Relaxed structures from a DFT study of a neutral C atom on As's site in clean GaAs(001)-β2(2×4)

They can include metastable forms and reference structures, such as a clean host or a free molecule. Learned potentials proposed many of the starting structures, and made any amorphous part.

A slab (As87CGa76H24, net moment 1 μB), relaxed in r2SCAN+rVV10 with the first 56 atoms held:
188
Lattice="15.9741 0 0 0 15.9741 0 0 0 27.5" pbc="T T F"
H 0.833 0 6
H 3.16 0 6
H 7.154 0 6
H 8.82 0 6
H 11.147 0 6
H 15.141 0 6
H 3.16 3.994 6
H 4.827 3.994 6
H 7.154 3.994 6
H 11.147 3.994 6
H 12.814 3.994 6
H 15.141 3.994 6
H 0.833 7.987 6
H 3.16 7.987 6
H 7.154 7.987 6
H 8.82 7.987 6
H 11.147 7.987 6
H 15.141 7.987 6
H 3.16 11.981 6
H 4.827 11.981 6
H 7.154 11.981 6
H 11.147 11.981 6
H 12.814 11.981 6
H 15.141 11.981 6
As 1.997 0 6.994
As 5.99 0 6.994
As 9.984 0 6.994
As 13.977 0 6.994
As 1.997 3.994 6.994
As 5.99 3.994 6.994
As 9.984 3.994 6.994
As 13.977 3.994 6.994
As 1.997 7.987 6.994
As 5.99 7.987 6.994
As 9.984 7.987 6.994
As 13.977 7.987 6.994
As 1.997 11.981 6.994
As 5.99 11.981 6.994
As 9.984 11.981 6.994
As 13.977 11.981 6.994
Ga 1.997 1.997 8.406
Ga 5.99 1.997 8.406
Ga 9.984 1.997 8.406
Ga 13.977 1.997 8.406
Ga 1.997 5.99 8.406
Ga 5.99 5.99 8.406
Ga 9.984 5.99 8.406
Ga 13.977 5.99 8.406
Ga 1.997 9.984 8.406
Ga 5.99 9.984 8.406
Ga 9.984 9.984 8.406
Ga 13.977 9.984 8.406
Ga 1.997 13.977 8.406
Ga 5.99 13.977 8.406
Ga 9.984 13.977 8.406
Ga 13.977 13.977 8.406
As 0.019 2.016 9.821
As 4.008 1.954 9.829
As 8.014 2.023 9.83
As 12.001 1.951 9.823
As 0.019 5.963 9.811
As 4.015 6.032 9.808
As 8.004 5.959 9.809
As 12 6.036 9.812
As 4.007 9.944 9.829
As 12.001 9.94 9.823
As 0.019 10.009 9.822
As 8.014 10.012 9.83
As 8.004 13.948 9.809
As 0.019 13.956 9.811
As 4.015 14.022 9.808
As 12 14.025 9.812
Ga 0.098 3.993 11.236
Ga 4.037 4.006 11.183
Ga 12.038 3.999 11.173
Ga 0.048 7.979 11.22
Ga 8.049 7.971 11.215
Ga 0.098 11.99 11.237
Ga 4.037 11.998 11.183
Ga 12.04 11.989 11.173
Ga 0.049 15.967 11.23
Ga 8.05 15.959 11.218
Ga 8.103 4.005 11.252
Ga 4.091 7.973 11.279
Ga 12.091 7.981 11.287
Ga 8.103 11.995 11.252
Ga 4.093 15.96 11.284
Ga 12.091 15.968 11.29
As 2.072 4.019 12.637
As 6.053 3.989 12.586
As 10.095 4.024 12.643
As 14.041 4.007 12.586
As 2.072 12.02 12.638
As 6.053 11.983 12.585
As 10.096 12.017 12.641
As 14.042 12.002 12.587
As 2.057 7.954 12.651
As 6.084 7.983 12.678
As 10.051 7.954 12.654
As 14.072 7.968 12.703
As 2.062 15.943 12.661
As 10.051 15.941 12.659
As 6.087 15.969 12.685
As 14.069 15.956 12.712
Ga 2.1 2.014 14.001
Ga 6.067 2.031 14.046
Ga 10.037 2.012 13.998
Ga 14.05 2.048 14.034
Ga 6.063 5.948 14.035
Ga 2.089 10.005 13.982
Ga 6.062 10.02 14.035
Ga 10.039 10.002 13.988
Ga 14.056 10.034 14.021
Ga 6.07 13.936 14.046
Ga 14.055 5.932 14.091
Ga 1.996 5.965 14.12
Ga 10.128 5.97 14.132
Ga 14.05 13.923 14.104
Ga 2.006 13.959 14.137
Ga 10.13 13.958 14.138
As 0.121 2.049 15.379
As 12.009 2.039 15.388
As 4.073 2.051 15.45
As 8.067 2.056 15.444
As 4.054 5.922 15.435
As 8.064 5.921 15.448
As 0.121 10.031 15.375
As 4.057 10.043 15.423
As 12.018 10.025 15.367
As 8.065 10.051 15.426
As 4.069 13.92 15.46
As 8.071 13.906 15.464
As 0.006 5.952 15.606
As 12.131 5.955 15.601
As 0.006 13.941 15.612
As 12.124 13.942 15.621
Ga 8.08 -0.001 16.74
Ga 4.02 7.985 16.7
Ga 8.071 7.996 16.71
Ga 4.057 0.001 16.75
Ga 12.3 0.119 16.843
Ga 15.809 0.123 16.829
Ga 12.315 8.105 16.814
Ga 15.81 8.104 16.829
Ga 12.211 3.879 16.995
Ga 15.897 3.876 16.993
Ga 4.132 3.996 16.971
Ga 8.013 3.988 16.974
Ga 12.212 11.846 16.993
Ga 15.894 11.857 16.987
Ga 4.124 11.969 16.966
Ga 8.023 11.964 16.98
As 6.028 7.987 18.005
As 10.18 7.995 18.033
As 1.967 0.013 18.098
As 6.071 0.001 18.082
As 10.162 0.009 18.102
As 1.968 7.988 18.102
As 14.059 0.708 18.445
As 2.091 3.985 18.409
As 10.045 3.992 18.433
As 14.056 8.687 18.437
As 10.052 11.94 18.441
As 2.082 11.965 18.401
As 14.055 3.237 18.507
As 6.078 4.007 18.525
As 14.056 11.215 18.504
As 6.074 11.958 18.52
Ga 2.713 6.129 19.447
Ga 9.398 6.162 19.391
Ga 2.663 14.115 19.445
Ga 9.445 1.849 19.481
Ga 2.685 1.853 19.473
Ga 2.679 9.836 19.47
Ga 9.454 9.779 19.482
Ga 9.472 14.109 19.455
Ga 6.071 1.784 19.74
Ga 6.132 6.25 19.738
Ga 6.037 9.721 19.711
Ga 6.069 14.181 19.729
C 7.91 6.919 20.371
As 7.96 8.725 21.074
As 4.18 6.732 21.242
As 4.122 14.706 21.238
As 8.011 14.704 21.246
As 4.133 1.239 21.26
As 8.001 1.234 21.27
As 4.129 9.239 21.26

A slab (As87CGa76H24, net moment 1 μB), relaxed in r2SCAN+rVV10 with the first 56 atoms held:
188
Lattice="15.9741 0 0 0 15.9741 0 0 0 27.5" pbc="T T F"
H 0.833 0 6
H 3.16 0 6
H 7.154 0 6
H 8.82 0 6
H 11.147 0 6
H 15.141 0 6
H 3.16 3.994 6
H 4.827 3.994 6
H 7.154 3.994 6
H 11.147 3.994 6
H 12.814 3.994 6
H 15.141 3.994 6
H 0.833 7.987 6
H 3.16 7.987 6
H 7.154 7.987 6
H 8.82 7.987 6
H 11.147 7.987 6
H 15.141 7.987 6
H 3.16 11.981 6
H 4.827 11.981 6
H 7.154 11.981 6
H 11.147 11.981 6
H 12.814 11.981 6
H 15.141 11.981 6
As 1.997 0 6.994
As 5.99 0 6.994
As 9.984 0 6.994
As 13.977 0 6.994
As 1.997 3.994 6.994
As 5.99 3.994 6.994
As 9.984 3.994 6.994
As 13.977 3.994 6.994
As 1.997 7.987 6.994
As 5.99 7.987 6.994
As 9.984 7.987 6.994
As 13.977 7.987 6.994
As 1.997 11.981 6.994
As 5.99 11.981 6.994
As 9.984 11.981 6.994
As 13.977 11.981 6.994
Ga 1.997 1.997 8.406
Ga 5.99 1.997 8.406
Ga 9.984 1.997 8.406
Ga 13.977 1.997 8.406
Ga 1.997 5.99 8.406
Ga 5.99 5.99 8.406
Ga 9.984 5.99 8.406
Ga 13.977 5.99 8.406
Ga 1.997 9.984 8.406
Ga 5.99 9.984 8.406
Ga 9.984 9.984 8.406
Ga 13.977 9.984 8.406
Ga 1.997 13.977 8.406
Ga 5.99 13.977 8.406
Ga 9.984 13.977 8.406
Ga 13.977 13.977 8.406
As 0.019 2.016 9.822
As 4.008 1.954 9.829
As 8.014 2.022 9.83
As 12.002 1.951 9.823
As 0.019 5.963 9.811
As 4.015 6.032 9.808
As 8.004 5.959 9.809
As 12 6.036 9.812
As 4.008 9.944 9.829
As 12.001 9.94 9.823
As 0.019 10.009 9.822
As 8.014 10.012 9.83
As 8.004 13.948 9.809
As 0.019 13.955 9.811
As 4.015 14.022 9.808
As 12 14.024 9.812
Ga 0.098 3.994 11.236
Ga 4.037 4.006 11.183
Ga 12.04 3.999 11.173
Ga 0.048 7.979 11.22
Ga 8.049 7.971 11.215
Ga 0.098 11.991 11.236
Ga 4.037 11.998 11.184
Ga 12.038 11.989 11.174
Ga 0.049 15.966 11.23
Ga 8.05 15.958 11.218
Ga 8.103 4.005 11.252
Ga 4.091 7.973 11.279
Ga 12.091 7.981 11.287
Ga 8.103 11.995 11.252
Ga 4.093 15.96 11.284
Ga 12.091 15.968 11.29
As 2.072 4.02 12.637
As 6.053 3.989 12.585
As 10.096 4.022 12.641
As 14.042 4.009 12.587
As 2.072 12.021 12.637
As 6.054 11.984 12.586
As 10.095 12.014 12.644
As 14.041 12.004 12.586
As 2.057 7.954 12.651
As 6.084 7.983 12.678
As 10.051 7.954 12.654
As 14.072 7.969 12.703
As 2.062 15.939 12.661
As 10.051 15.941 12.659
As 6.087 15.971 12.686
As 14.069 15.954 12.711
Ga 2.099 2.012 13.998
Ga 6.069 2.032 14.047
Ga 10.035 2.012 13.999
Ga 14.049 2.047 14.031
Ga 6.063 5.948 14.034
Ga 2.088 10.006 13.981
Ga 6.063 10.02 14.035
Ga 10.035 10 13.994
Ga 14.054 10.037 14.02
Ga 6.068 13.938 14.046
Ga 14.057 5.935 14.093
Ga 1.997 5.965 14.12
Ga 10.133 5.968 14.127
Ga 14.051 13.922 14.106
Ga 2.008 13.957 14.14
Ga 10.131 13.958 14.137
As 0.12 2.047 15.376
As 4.071 2.047 15.445
As 12.009 2.037 15.386
As 8.067 2.062 15.448
As 4.055 5.924 15.437
As 8.068 5.917 15.442
As 0.119 10.035 15.372
As 4.057 10.045 15.419
As 8.06 10.047 15.433
As 12.017 10.026 15.367
As 4.071 13.916 15.465
As 8.071 13.912 15.46
As 0.008 5.956 15.609
As 12.132 5.955 15.601
As 0.008 13.939 15.615
As 12.124 13.941 15.622
Ga 8.079 0.003 16.74
Ga 4.02 7.989 16.699
Ga 8.071 7.98 16.711
Ga 4.057 0 16.75
Ga 12.3 0.118 16.842
Ga 15.809 0.122 16.829
Ga 12.315 8.105 16.813
Ga 15.811 8.112 16.828
Ga 12.213 3.876 16.993
Ga 15.894 3.873 16.988
Ga 4.124 3.991 16.966
Ga 8.023 3.997 16.98
Ga 12.21 11.845 16.995
Ga 15.896 11.854 16.993
Ga 4.132 11.964 16.971
Ga 8.013 11.972 16.976
As 6.027 7.989 18.005
As 10.181 8.004 18.034
As 1.967 0.012 18.098
As 6.071 0.001 18.083
As 10.162 0.017 18.101
As 1.969 8.009 18.102
As 14.059 0.707 18.445
As 2.082 3.98 18.402
As 10.053 4.008 18.44
As 14.056 8.687 18.438
As 2.091 11.96 18.408
As 10.046 11.956 18.434
As 14.055 3.236 18.505
As 6.074 3.994 18.52
As 14.056 11.215 18.506
As 6.077 11.944 18.527
Ga 2.659 6.131 19.442
Ga 9.383 9.806 19.418
Ga 2.668 14.114 19.443
Ga 2.681 1.852 19.475
Ga 9.453 1.861 19.482
Ga 9.471 6.189 19.456
Ga 2.73 9.838 19.474
Ga 9.463 14.121 19.454
Ga 6.069 1.778 19.746
Ga 6.035 6.237 19.695
Ga 6.071 14.175 19.723
Ga 6.127 9.706 19.755
C 7.903 9.033 20.39
As 7.962 7.215 21.06
As 4.119 6.704 21.238
As 4.125 14.704 21.236
As 8.008 14.71 21.247
As 4.13 1.237 21.262
As 8.004 1.241 21.268
As 4.184 9.21 21.266

A slab (As87CGa76H24, net moment 1 μB), relaxed in r2SCAN+rVV10 with the first 56 atoms held:
188
Lattice="15.9741 0 0 0 15.9741 0 0 0 27.5" pbc="T T F"
H 0.833 0 6
H 3.16 0 6
H 7.154 0 6
H 8.82 0 6
H 11.147 0 6
H 15.141 0 6
H 3.16 3.994 6
H 4.827 3.994 6
H 7.154 3.994 6
H 11.147 3.994 6
H 12.814 3.994 6
H 15.141 3.994 6
H 0.833 7.987 6
H 3.16 7.987 6
H 7.154 7.987 6
H 8.82 7.987 6
H 11.147 7.987 6
H 15.141 7.987 6
H 3.16 11.981 6
H 4.827 11.981 6
H 7.154 11.981 6
H 11.147 11.981 6
H 12.814 11.981 6
H 15.141 11.981 6
As 1.997 0 6.994
As 5.99 0 6.994
As 9.984 0 6.994
As 13.977 0 6.994
As 1.997 3.994 6.994
As 5.99 3.994 6.994
As 9.984 3.994 6.994
As 13.977 3.994 6.994
As 1.997 7.987 6.994
As 5.99 7.987 6.994
As 9.984 7.987 6.994
As 13.977 7.987 6.994
As 1.997 11.981 6.994
As 5.99 11.981 6.994
As 9.984 11.981 6.994
As 13.977 11.981 6.994
Ga 1.997 1.997 8.406
Ga 5.99 1.997 8.406
Ga 9.984 1.997 8.406
Ga 13.977 1.997 8.406
Ga 1.997 5.99 8.406
Ga 5.99 5.99 8.406
Ga 9.984 5.99 8.406
Ga 13.977 5.99 8.406
Ga 1.997 9.984 8.406
Ga 5.99 9.984 8.406
Ga 9.984 9.984 8.406
Ga 13.977 9.984 8.406
Ga 1.997 13.977 8.406
Ga 5.99 13.977 8.406
Ga 9.984 13.977 8.406
Ga 13.977 13.977 8.406
As 0.02 2.026 9.822
As 4.005 1.963 9.823
As 8.014 2.023 9.823
As 11.999 1.964 9.823
As 0.021 5.973 9.809
As 4.014 6.029 9.804
As 8.004 5.967 9.803
As 11.998 6.034 9.81
As 4.007 9.945 9.824
As 12 9.94 9.82
As 0.019 10 9.819
As 8.013 10.004 9.824
As 0.021 13.949 9.812
As 8.005 13.949 9.803
As 4.013 14.012 9.802
As 11.997 14.011 9.812
Ga 4.025 4.011 11.191
Ga 8.088 4.01 11.249
Ga 12.018 4.011 11.192
Ga 0.044 7.981 11.236
Ga 8.032 7.972 11.224
Ga 0.095 11.976 11.249
Ga 4.026 11.992 11.19
Ga 8.088 11.99 11.248
Ga 12.018 11.976 11.191
Ga 0.038 15.968 11.219
Ga 8.042 15.959 11.21
Ga 0.095 4.01 11.25
Ga 4.084 7.973 11.28
Ga 12.072 7.981 11.29
Ga 4.074 15.96 11.268
Ga 12.078 15.968 11.275
As 6.044 3.994 12.575
As 14.031 4.018 12.585
As 6.044 11.981 12.573
As 14.031 11.996 12.583
As 2.045 15.941 12.637
As 10.045 15.94 12.637
As 2.074 4.051 12.657
As 10.067 4.05 12.657
As 2.056 7.954 12.655
As 6.071 7.984 12.676
As 10.034 7.953 12.654
As 14.058 7.968 12.696
As 2.075 11.988 12.655
As 10.068 11.986 12.656
As 6.071 15.971 12.652
As 14.058 15.956 12.688
Ga 2.083 2.013 13.978
Ga 6.051 2.025 14.019
Ga 10.018 2.012 13.978
Ga 14.037 2.046 14.016
Ga 6.051 5.942 14.042
Ga 2.122 9.971 14.037
Ga 6.051 10.03 14.041
Ga 9.979 9.967 14.037
Ga 14.038 10.03 14.024
Ga 6.053 13.944 14.02
Ga 14.039 5.942 14.102
Ga 14.039 13.926 14.089
Ga 1.991 13.958 14.118
Ga 10.113 13.956 14.118
Ga 2.029 6.003 14.176
Ga 10.073 6.002 14.176
As 0.105 2.048 15.353
As 4.053 2.042 15.406
As 11.997 2.036 15.354
As 8.049 2.051 15.406
As 0.109 10.033 15.36
As 11.995 10.022 15.361
As 4.052 13.926 15.422
As 8.053 13.918 15.422
As 4.096 5.996 15.494
As 8.008 5.989 15.495
As 4.098 9.973 15.478
As 8.006 9.981 15.479
As 12.107 5.961 15.6
As 15.972 5.957 15.602
As 12.111 13.944 15.589
As 15.968 13.94 15.59
Ga 4.042 0.002 16.72
Ga 8.06 0.001 16.711
Ga 12.275 0.118 16.814
Ga 15.802 0.122 16.806
Ga 12.234 8.106 16.834
Ga 15.842 8.112 16.827
Ga 4.123 3.991 16.913
Ga 7.981 3.99 16.92
Ga 4.403 7.989 16.937
Ga 7.699 7.988 16.932
Ga 4.123 11.971 16.914
Ga 7.982 11.971 16.922
Ga 12.18 3.868 16.972
Ga 15.897 3.87 16.98
Ga 12.183 11.856 16.975
Ga 15.896 11.858 16.98
As 2.053 8.004 18.007
C 6.052 7.987 18.047
As 10.046 8.007 18.006
As 1.956 0.014 18.067
As 6.053 0.001 18.052
As 10.143 0.015 18.065
As 14.041 0.705 18.409
As 2.083 3.985 18.358
As 6.05 4.039 18.448
As 10.024 3.987 18.359
As 14.04 8.695 18.407
As 6.051 11.913 18.449
As 2.083 11.959 18.359
As 10.024 11.961 18.363
As 14.037 3.23 18.47
As 14.037 11.218 18.476
Ga 2.667 1.864 19.435
Ga 9.434 1.865 19.435
Ga 2.648 6.149 19.402
Ga 9.454 6.15 19.402
Ga 6.052 6.455 19.374
Ga 6.049 9.504 19.39
Ga 2.67 9.823 19.437
Ga 9.43 9.824 19.438
Ga 2.648 14.105 19.405
Ga 9.454 14.107 19.406
Ga 6.051 1.812 19.696
Ga 6.051 14.148 19.681
As 4.204 6.725 21.098
As 7.9 6.726 21.099
As 4.213 9.214 21.126
As 7.887 9.215 21.128
As 4.118 1.24 21.216
As 7.984 1.242 21.216
As 4.109 14.703 21.191
As 7.993 14.704 21.192

A slab (As87CGa76H24, net moment 1 μB), relaxed in r2SCAN+rVV10 with the first 56 atoms held:
188
Lattice="15.9741 0 0 0 15.9741 0 0 0 27.5" pbc="T T F"
H 0.833 0 6
H 3.16 0 6
H 7.154 0 6
H 8.82 0 6
H 11.147 0 6
H 15.141 0 6
H 3.16 3.994 6
H 4.827 3.994 6
H 7.154 3.994 6
H 11.147 3.994 6
H 12.814 3.994 6
H 15.141 3.994 6
H 0.833 7.987 6
H 3.16 7.987 6
H 7.154 7.987 6
H 8.82 7.987 6
H 11.147 7.987 6
H 15.141 7.987 6
H 3.16 11.981 6
H 4.827 11.981 6
H 7.154 11.981 6
H 11.147 11.981 6
H 12.814 11.981 6
H 15.141 11.981 6
As 1.997 0 6.994
As 5.99 0 6.994
As 9.984 0 6.994
As 13.977 0 6.994
As 1.997 3.994 6.994
As 5.99 3.994 6.994
As 9.984 3.994 6.994
As 13.977 3.994 6.994
As 1.997 7.987 6.994
As 5.99 7.987 6.994
As 9.984 7.987 6.994
As 13.977 7.987 6.994
As 1.997 11.981 6.994
As 5.99 11.981 6.994
As 9.984 11.981 6.994
As 13.977 11.981 6.994
Ga 1.997 1.997 8.406
Ga 5.99 1.997 8.406
Ga 9.984 1.997 8.406
Ga 13.977 1.997 8.406
Ga 1.997 5.99 8.406
Ga 5.99 5.99 8.406
Ga 9.984 5.99 8.406
Ga 13.977 5.99 8.406
Ga 1.997 9.984 8.406
Ga 5.99 9.984 8.406
Ga 9.984 9.984 8.406
Ga 13.977 9.984 8.406
Ga 1.997 13.977 8.406
Ga 5.99 13.977 8.406
Ga 9.984 13.977 8.406
Ga 13.977 13.977 8.406
As 0.017 2.028 9.827
As 4.008 1.96 9.831
As 8.011 2.025 9.826
As 12.005 1.954 9.822
As 0.019 5.965 9.814
As 4.015 6.032 9.808
As 8.003 5.959 9.806
As 12.001 6.036 9.81
As 4.007 9.944 9.828
As 12.002 9.94 9.821
As 0.019 10.007 9.824
As 8.013 10.01 9.827
As 0.018 13.945 9.817
As 8.003 13.946 9.806
As 4.016 14.017 9.81
As 12.003 14.023 9.811
Ga 4.042 4.012 11.191
Ga 8.096 4.007 11.249
Ga 12.044 4.002 11.174
Ga 0.048 7.98 11.223
Ga 8.049 7.97 11.211
Ga 4.043 11.992 11.19
Ga 8.098 11.992 11.249
Ga 12.043 11.986 11.171
Ga 0.053 15.967 11.218
Ga 8.048 15.959 11.207
Ga 0.088 4.008 11.255
Ga 4.092 7.973 11.277
Ga 12.081 7.981 11.284
Ga 0.091 11.978 11.253
Ga 4.093 15.961 11.278
Ga 12.098 15.969 11.283
As 2.074 4.026 12.643
As 6.057 4.006 12.599
As 10.093 4.016 12.626
As 14.029 4.036 12.615
As 10.046 7.948 12.649
As 2.075 12.015 12.643
As 6.058 11.971 12.598
As 10.097 12.02 12.628
As 14.03 11.978 12.614
As 10.053 15.942 12.636
As 6.086 -0.001 12.672
As 2.058 7.952 12.653
As 6.084 7.984 12.674
As 14.065 7.969 12.701
As 2.061 15.943 12.653
As 14.08 15.957 12.698
Ga 2.105 2.012 13.996
Ga 6.073 2.031 14.036
Ga 10.04 2.006 13.98
Ga 14.058 2.047 14.021
Ga 2.11 9.998 13.987
Ga 10.024 10.006 13.97
Ga 6.073 13.943 14.033
Ga 10.114 5.949 14.118
Ga 2.009 5.971 14.131
Ga 6.076 5.971 14.056
Ga 14.014 5.976 14.136
Ga 6.078 10.001 14.053
Ga 14.025 10 14.057
Ga 14.06 13.926 14.094
Ga 2.015 13.963 14.133
Ga 10.127 13.968 14.115
As 0.126 2.049 15.372
As 4.077 2.049 15.435
As 12.019 2.028 15.356
As 8.075 2.055 15.423
As 0.124 10.036 15.368
As 4.07 10.033 15.44
As 8.083 10.019 15.439
As 11.969 9.983 15.406
As 8.076 13.922 15.44
As 4.064 5.939 15.457
As 8.082 5.955 15.462
As 4.075 13.927 15.451
As 0.001 5.936 15.609
As 12.074 5.983 15.645
As 0.014 13.947 15.611
As 12.128 13.967 15.586
Ga 4.069 0.005 16.744
Ga 8.095 0.007 16.727
Ga 12.298 0.127 16.829
Ga 15.816 0.129 16.831
Ga 4.085 7.991 16.75
Ga 8.287 7.995 16.805
Ga 15.886 8.087 16.801
Ga 8.048 3.993 16.938
Ga 11.663 8.07 16.949
Ga 12.111 11.889 16.944
Ga 8.036 11.973 16.932
Ga 12.179 3.859 16.962
Ga 15.897 3.86 17.004
Ga 4.144 3.988 16.959
Ga 15.949 11.864 16.986
Ga 4.147 11.979 16.955
As 6.141 7.993 18.017
C 9.976 8.008 17.991
As 1.979 0.021 18.095
As 6.087 0.007 18.068
As 10.174 0.024 18.09
As 1.985 8.005 18.145
As 13.87 8.815 18.08
As 14.057 0.711 18.434
As 2.102 3.981 18.402
As 10.078 4.068 18.362
As 14.018 11.227 18.415
As 10.053 11.892 18.377
As 2.111 11.97 18.411
As 14.034 3.235 18.485
As 6.101 3.99 18.483
As 6.098 11.968 18.486
Ga 9.56 6.427 19.124
Ga 9.537 9.549 19.162
Ga 2.689 14.13 19.442
Ga 9.505 14.083 19.423
Ga 2.708 1.856 19.473
Ga 9.489 1.918 19.451
Ga 2.719 6.113 19.459
Ga 2.741 9.856 19.493
Ga 6.1 1.789 19.724
Ga 6.158 6.217 19.681
Ga 6.158 9.745 19.701
Ga 6.099 14.181 19.706
As 8.187 6.722 21.066
As 8.176 9.222 21.099
As 8.042 1.249 21.232
As 4.217 6.72 21.211
As 4.227 9.227 21.241
As 4.158 14.708 21.227
As 8.047 14.711 21.212
As 4.166 1.242 21.25

A slab (As87CGa76H24, net moment 1 μB), relaxed in r2SCAN+rVV10 with the first 56 atoms held:
188
Lattice="15.9741 0 0 0 15.9741 0 0 0 27.5" pbc="T T F"
H 0.833 0 6
H 3.16 0 6
H 7.154 0 6
H 8.82 0 6
H 11.147 0 6
H 15.141 0 6
H 3.16 3.994 6
H 4.827 3.994 6
H 7.154 3.994 6
H 11.147 3.994 6
H 12.814 3.994 6
H 15.141 3.994 6
H 0.833 7.987 6
H 3.16 7.987 6
H 7.154 7.987 6
H 8.82 7.987 6
H 11.147 7.987 6
H 15.141 7.987 6
H 3.16 11.981 6
H 4.827 11.981 6
H 7.154 11.981 6
H 11.147 11.981 6
H 12.814 11.981 6
H 15.141 11.981 6
As 1.997 0 6.994
As 5.99 0 6.994
As 9.984 0 6.994
As 13.977 0 6.994
As 1.997 3.994 6.994
As 5.99 3.994 6.994
As 9.984 3.994 6.994
As 13.977 3.994 6.994
As 1.997 7.987 6.994
As 5.99 7.987 6.994
As 9.984 7.987 6.994
As 13.977 7.987 6.994
As 1.997 11.981 6.994
As 5.99 11.981 6.994
As 9.984 11.981 6.994
As 13.977 11.981 6.994
Ga 1.997 1.997 8.406
Ga 5.99 1.997 8.406
Ga 9.984 1.997 8.406
Ga 13.977 1.997 8.406
Ga 1.997 5.99 8.406
Ga 5.99 5.99 8.406
Ga 9.984 5.99 8.406
Ga 13.977 5.99 8.406
Ga 1.997 9.984 8.406
Ga 5.99 9.984 8.406
Ga 9.984 9.984 8.406
Ga 13.977 9.984 8.406
Ga 1.997 13.977 8.406
Ga 5.99 13.977 8.406
Ga 9.984 13.977 8.406
Ga 13.977 13.977 8.406
As 0.019 2.014 9.819
As 4.006 1.958 9.824
As 8.013 2.018 9.824
As 12 1.953 9.82
As 0.02 5.973 9.809
As 4.014 6.029 9.804
As 8.004 5.966 9.804
As 11.998 6.035 9.809
As 4.006 9.946 9.824
As 11.999 9.939 9.822
As 0.021 9.998 9.821
As 8.014 10.005 9.824
As 0.021 13.962 9.811
As 4.013 14.016 9.803
As 8.005 13.953 9.803
As 11.997 14.023 9.811
Ga 0.086 3.999 11.235
Ga 4.035 4.007 11.188
Ga 8.078 4.006 11.247
Ga 12.026 4 11.176
Ga 0.049 7.977 11.242
Ga 8.04 7.972 11.222
Ga 0.083 11.986 11.234
Ga 4.027 11.995 11.186
Ga 8.086 11.994 11.245
Ga 12.028 11.987 11.176
Ga 0.049 15.971 11.241
Ga 8.04 15.958 11.222
Ga 4.078 7.974 11.279
Ga 12.068 7.978 11.296
Ga 4.078 15.959 11.279
Ga 12.067 15.971 11.296
As 2.065 4.027 12.628
As 6.043 3.991 12.583
As 10.076 4.026 12.628
As 14.03 4.013 12.576
As 2.061 12.015 12.631
As 6.043 11.979 12.577
As 10.081 12.013 12.631
As 14.03 11.999 12.583
As 2.061 7.942 12.67
As 10.03 7.942 12.669
As 6.072 7.987 12.668
As 14.058 7.976 12.698
As 14.058 15.947 12.696
As 2.061 15.955 12.669
As 6.072 15.963 12.667
As 10.03 15.955 12.669
Ga 2.114 2.038 14.018
Ga 6.051 2.017 14.037
Ga 9.987 2.036 14.018
Ga 14.037 2.043 14.01
Ga 6.052 5.959 14.037
Ga 2.087 10.002 13.993
Ga 6.051 10.02 14.036
Ga 10.015 10.001 13.993
Ga 14.038 10.039 14.031
Ga 6.053 13.934 14.036
Ga 14.039 5.941 14.086
Ga 14.04 13.919 14.104
Ga 1.994 13.959 14.134
Ga 10.11 13.957 14.134
Ga 2.022 5.947 14.157
Ga 10.081 5.946 14.157
As 0.104 2.043 15.346
As 11.998 2.031 15.347
As 0.109 10.043 15.369
As 4.057 10.041 15.43
As 8.047 10.05 15.431
As 11.995 10.032 15.37
As 4.054 13.913 15.447
As 8.051 13.905 15.447
As 4.086 2.1 15.459
As 8.016 2.108 15.459
As 4.086 5.878 15.475
As 8.019 5.871 15.475
As 12.111 5.962 15.584
As 15.968 5.958 15.585
As 12.109 13.942 15.606
As 15.97 13.938 15.607
Ga 4.053 0.019 16.701
Ga 8.049 0.018 16.692
Ga 4.055 7.97 16.698
Ga 8.047 7.97 16.691
Ga 12.273 0.123 16.825
Ga 15.804 0.128 16.816
Ga 12.269 8.105 16.822
Ga 15.807 8.11 16.814
Ga 12.168 3.871 16.948
Ga 15.907 3.873 16.955
Ga 12.179 11.857 16.999
Ga 15.9 11.86 17.005
Ga 4.114 11.974 16.974
Ga 7.992 11.974 16.981
Ga 4.411 3.987 17.118
Ga 7.693 3.987 17.124
As 6.053 0.103 18.032
As 6.053 7.882 18.033
As 1.963 0.022 18.057
As 10.136 0.023 18.054
As 1.965 7.99 18.053
As 10.134 7.992 18.052
As 2.135 3.975 18.279
C 6.051 3.983 18.346
As 9.97 3.977 18.28
As 14.041 0.726 18.413
As 14.041 8.689 18.413
As 2.088 11.965 18.433
As 10.019 11.966 18.435
As 14.036 3.25 18.458
As 14.037 11.213 18.494
As 6.051 11.969 18.526
Ga 2.637 1.895 19.415
Ga 9.463 1.895 19.414
Ga 6.049 2.169 19.406
Ga 6.05 5.803 19.394
Ga 2.616 6.083 19.378
Ga 9.484 6.084 19.379
Ga 2.674 14.156 19.441
Ga 9.429 14.157 19.441
Ga 2.693 9.797 19.469
Ga 9.409 9.797 19.469
Ga 6.051 9.662 19.703
Ga 6.052 14.282 19.688
As 4.201 1.414 21.102
As 7.899 1.413 21.102
As 4.187 6.541 21.073
As 7.913 6.542 21.074
As 4.143 9.056 21.216
As 7.957 9.057 21.217
As 4.137 14.872 21.194
As 7.966 14.871 21.195
